Relaxed surfaces of KTe2Sc4As2Sb (R-3m)

Miller indices refer to the conventional cell with roughly a = 4.1 Å, c = 53.6 Å. A slab's termination, or an adsorbate's site, needn't be the most stable one. Unless it was free, the lattice is the bulk crystal's, which may come from another functional.

A (0001) slab (4 As, 2 K, 2 Sb, 8 Sc and 4 Te atoms), relaxed in r2SCAN:
20
Lattice="4.054 0 0 0 7.0218 0 0 0 33.6485" pbc="T T F"
K 0 7.01 8.123
Te 0 2.396 10.281
Te 2.027 5.799 10.326
Sc 2.027 1.186 11.986
Sc 0 4.665 12.046
As 0 0.005 13.546
As 2.027 3.507 13.561
Sc 2.027 5.858 15.047
Sc 0 2.334 15.052
Sb 2.027 1.17 16.824
Sb 0 4.681 16.824
Sc 0 0.006 18.596
Sc 2.027 3.504 18.601
As 0 2.335 20.103
As 2.027 5.856 20.087
Sc 0 4.697 21.602
Sc 2.027 1.154 21.662
Te 2.027 3.563 23.323
Te 0 6.966 23.368
K 0 2.352 25.526

A (0001) slab with K2Te4 beyond the crystal's formula (4 As, 4 K, 2 Sb, 8 Sc and 8 Te atoms), relaxed in r2SCAN:
26
Lattice="4.054 0 0 0 7.0218 0 0 0 38.6903" pbc="T T F"
Te 0.16 2.52 7.599
Te 0.16 6.873 7.621
K 2.186 1.183 10.19
K 0.156 4.688 10.312
Te 0.157 2.334 12.822
Te 2.184 5.858 12.819
Sc 0.157 0.002 14.536
Sc 2.184 3.51 14.528
As 2.184 1.17 16.073
As 0.157 4.681 16.073
Sc 0.156 2.342 17.569
Sc 2.183 5.851 17.567
Sb 0.156 0 19.346
Sb 2.183 3.51 19.345
Sc 2.182 1.169 21.122
Sc 0.155 4.682 21.123
As 0.155 2.341 22.618
As 2.182 5.851 22.618
Sc 0.155 0.001 24.162
Sc 2.182 3.509 24.155
Te 2.181 1.177 25.868
Te 0.155 4.674 25.871
K 2.183 5.845 28.378
K 0.153 2.328 28.5
Te 2.179 0.991 31.091
Te 2.179 3.659 31.069

A (0001) slab with As2SbSc4Te2 beyond the crystal's formula (4 As, 1 K, 2 Sb, 8 Sc and 4 Te atoms), relaxed in r2SCAN:
19
Lattice="4.054 0 0 -2.027 3.5109 0 0 0 46.6952" pbc="T T F"
Te 0 0 7.79
Sc 0 2.341 9.434
As 2.027 1.17 11.066
Sc 0 0 12.496
Sb 0 2.341 14.307
Sc 2.027 1.17 16.065
As 0 0 17.575
Sc 0 2.341 19.101
Te 2.027 1.17 20.823
K 0 0 23.348
Te 0 2.341 25.872
Sc 2.027 1.17 27.594
As 0 0 29.12
Sc 0 2.341 30.63
Sb 2.027 1.17 32.388
Sc 0 0 34.199
As 0 2.341 35.629
Sc 2.027 1.17 37.262
Te 0 0 38.905
